Relaxed structures: Ge/Si0.5625Ge0.34375Sn0.09375 on Si0.5625Ge0.34375Sn0.09375(001)

Each layer is strained to the substrate's lattice, and an alloy is one quasirandom cell.

Bulk Ge, strained in its (001) plane (Ge), relaxed in r2SCAN+rVV10:
{"group": "I4_1/amd", "origin": 2, "cell": {"a": 3.967, "c": 5.681}, "sites": [["Ge", "4a", 0, 0.25, 0.875]]}

Bulk Si0.5625Ge0.34375Sn0.09375, strained in its (001) plane (11 Ge, 18 Si and 3 Sn atoms), relaxed in r2SCAN+rVV10:
32
Lattice="7.9337 0 0 0 7.9337 0 0 0 11.2002" pbc="T T T"
Si 0.019 3.995 0.684
Sn 3.949 3.986 0.682
Si 4.003 7.909 0.67
Si 7.902 7.909 0.679
Si 5.973 0.01 2.04
Ge 1.964 7.918 2.012
Si 1.847 3.983 2.126
Ge 6.086 3.952 2.147
Si 6.004 1.932 3.437
Ge 1.92 1.983 3.438
Ge 1.918 5.951 3.495
Ge 6 6.003 3.49
Ge 3.993 1.975 4.714
Si 3.962 5.956 4.74
Ge 7.9 1.933 4.939
Si 7.923 5.997 4.962
Sn 4 3.985 6.31
Ge 7.902 3.993 6.331
Sn 3.964 7.913 6.337
Si 7.932 7.907 6.347
Ge 1.903 3.978 7.826
Si 6.04 3.98 7.831
Si 1.848 7.926 7.78
Si 6.084 7.922 7.783
Si 1.933 1.936 9.115
Si 6.009 1.966 9.094
Si 6.004 5.971 9.143
Si 1.938 6.003 9.164
Ge 3.976 1.863 10.393
Si 3.98 6.069 10.405
Ge 0 1.98 10.544
Si 7.929 5.957 10.545

A superlattice of the two layers (66 Ge, 26 Si and 4 Sn atoms), relaxed in r2SCAN:
96
Lattice="7.9337 0 0 0 7.9337 0 0 0 33.8441" pbc="T T T"
Ge 7.919 3.984 0.645
Ge 3.976 3.985 0.651
Ge 3.962 7.911 0.653
Ge 7.933 7.907 0.707
Ge 1.98 3.965 2.067
Ge 5.949 3.973 2.091
Ge 1.994 7.931 2.102
Ge 5.935 7.923 2.1
Ge 1.985 1.989 3.506
Ge 5.944 1.983 3.507
Ge 1.986 5.94 3.511
Ge 5.943 5.947 3.525
Ge 3.964 1.986 4.934
Ge 7.932 1.983 4.929
Ge 0.002 5.949 4.936
Ge 3.961 5.945 4.943
Ge 0.001 0.001 6.358
Ge 3.964 0.001 6.36
Ge 0 3.964 6.357
Ge 3.965 3.964 6.36
Ge 1.982 0.002 7.787
Ge 5.95 0.001 7.785
Ge 1.985 3.965 7.78
Ge 5.947 3.966 7.778
Ge 1.987 1.989 9.208
Ge 5.949 1.99 9.208
Ge 1.987 5.946 9.205
Ge 5.948 5.945 9.205
Ge 0.002 2 10.625
Ge 3.967 1.986 10.637
Ge 0.001 5.937 10.623
Ge 3.968 5.951 10.636
Ge 0.001 0.001 12.012
Ge 3.971 0.001 12.062
Ge 0.006 3.969 12.076
Ge 3.965 3.969 12.066
Ge 1.959 0 13.45
Ge 5.98 0.004 13.456
Ge 1.992 3.971 13.51
Ge 5.947 3.967 13.494
Ge 1.97 1.956 14.901
Ge 5.971 1.969 14.901
Ge 1.971 5.981 14.909
Ge 5.971 5.969 14.893
Ge 3.971 1.874 16.289
Ge 3.98 6.065 16.29
Ge 0.004 1.985 16.362
Ge 7.929 5.955 16.36
Si 7.907 0.001 17.725
Si 0.02 3.971 17.737
Si 4 0.003 17.763
Sn 3.949 3.97 17.79
Si 5.983 0.023 19.103
Ge 1.957 7.928 19.084
Ge 6.1 3.948 19.222
Si 1.833 3.98 19.201
Si 6.013 1.932 20.515
Ge 1.912 1.986 20.52
Ge 1.911 5.954 20.562
Ge 6.01 6.01 20.553
Ge 3.995 1.975 21.785
Si 3.964 5.958 21.801
Ge 7.898 1.93 22.022
Si 7.923 6 22.033
Sn 4.002 3.989 23.38
Ge 7.9 3.996 23.401
Sn 3.963 7.911 23.408
Si 7.931 7.904 23.421
Ge 1.898 3.979 24.896
Si 6.043 3.982 24.903
Si 1.842 7.923 24.852
Si 6.087 7.92 24.854
Si 1.923 1.934 26.184
Si 6.016 1.965 26.162
Si 1.928 6.004 26.236
Si 6.011 5.972 26.214
Ge 3.975 1.858 27.442
Si 3.978 6.072 27.453
Ge 7.931 1.978 27.632
Si 7.927 5.957 27.633
Sn 3.945 3.987 28.914
Si 4.004 7.906 28.916
Si 0.017 3.995 28.981
Si 7.901 7.905 28.978
Si 5.943 0.004 30.315
Ge 1.994 7.913 30.282
Si 1.875 3.983 30.393
Ge 6.05 3.952 30.413
Si 5.963 1.933 31.701
Ge 1.963 1.983 31.699
Ge 1.965 5.947 31.767
Ge 5.959 5.995 31.768
Ge 7.902 1.944 33.114
Ge 3.991 1.98 33.078
Si 3.963 5.948 33.118
Si 7.928 5.978 33.148
